Relaxed structures from a DFT study of a free-standing (-111) film of 8 cation layers cut from monoclinic (P21/c) HfO2; in-plane lattice relaxed, with areas as cut, bare

They can include metastable forms, forms that only their symmetry keeps from distorting, and reference structures, such as a clean host or a free molecule. Many lattices were held, and may come from another functional. Learned potentials proposed many of the starting structures, and made any amorphous part.

A film (32 Hf and 64 O atoms), relaxed in r2SCAN+rVV10 with the lattice free:
96
Lattice="6.6335 0.0076 0 3.2001 6.4961 0 0 0 38.5" pbc="T T F"
O 8.405 4.329 6.98
O 5.483 3.472 7.411
O 0.302 0.125 7.53
O 3.352 2.288 7.855
Hf 3.525 4.402 7.867
Hf 5.329 1.53 8.143
O 7.188 6.438 8.198
Hf 2.065 0.815 8.435
Hf 7.072 4.386 8.426
O 7.254 2.26 8.926
O 5.099 5.329 9.143
O 2.361 4.454 9.487
O 5.067 1.855 10.106
O 2.341 1.105 10.486
O 6.815 4.175 10.725
Hf 7.013 2.022 11.034
O 3.381 6.467 11.13
Hf 5.317 5.555 11.268
Hf 8.739 4.916 11.465
O 4.042 4.018 11.644
Hf 3.819 1.999 11.746
O 7.252 6.332 12.024
O 1.877 2.887 12.26
O 5.739 2.088 12.622
O 5.092 6.037 13.278
O 8.97 5.204 13.649
O 3.587 1.782 13.884
Hf 7.014 6.101 14.174
O 6.806 4.073 14.261
Hf 2.102 3.199 14.447
Hf 5.533 2.522 14.62
O 0.833 1.643 14.794
Hf 3.825 6.108 14.871
O 4.051 3.937 15.177
O 5.302 0.519 15.401
O 5.754 6.169 15.778
O 1.886 3.663 16.43
O 5.771 2.827 16.8
O 3.588 5.895 17.027
Hf 3.819 3.724 17.327
O 3.604 1.693 17.398
Hf 5.538 0.822 17.587
Hf 2.335 0.14 17.761
Hf 7.253 3.736 18.029
O 7.47 5.766 17.951
O 0.853 1.556 18.321
O 5.302 4.633 18.553
O 2.553 3.786 18.928
O 5.32 1.294 19.572
O 2.572 0.446 19.946
O 7.021 3.523 20.178
Hf 7.254 1.351 20.47
O 3.605 5.809 20.547
Hf 5.539 4.939 20.739
Hf 2.336 4.258 20.913
O 4.27 3.387 21.102
Hf 4.055 1.355 21.172
O 7.486 5.681 21.472
O 2.102 2.253 21.7
O 5.988 1.417 22.069
O 5.32 5.407 22.722
O 2.572 4.561 23.098
O 3.823 1.143 23.322
Hf 7.249 5.468 23.629
O 7.041 3.437 23.705
Hf 2.341 2.558 23.879
Hf 5.771 1.881 24.053
O 1.068 1.007 24.238
Hf 4.06 5.475 24.325
O 4.287 3.298 24.616
O 8.737 6.379 24.851
O 5.982 5.539 25.221
O 2.134 2.992 25.878
O 5.997 2.192 26.24
O 3.822 5.244 26.475
Hf 4.055 3.08 26.753
O 3.832 1.062 26.857
Hf 5.768 0.172 27.034
Hf 5.757 6.021 27.232
O 7.692 5.109 27.369
Hf 7.494 3.066 27.465
O 1.059 0.905 27.774
O 5.533 3.974 28.013
O 2.806 3.227 28.393
O 5.514 0.624 29.013
O 5.974 6.245 29.356
O 7.253 2.826 29.574
Hf 0.801 0.692 30.074
Hf 5.808 4.263 30.064
O 3.887 5.137 30.304
Hf 2.545 3.549 30.356
Hf 4.349 0.676 30.633
O 4.521 2.79 30.642
O 7.571 4.953 30.97
O 2.39 1.606 31.089
O 6.102 0.758 31.52
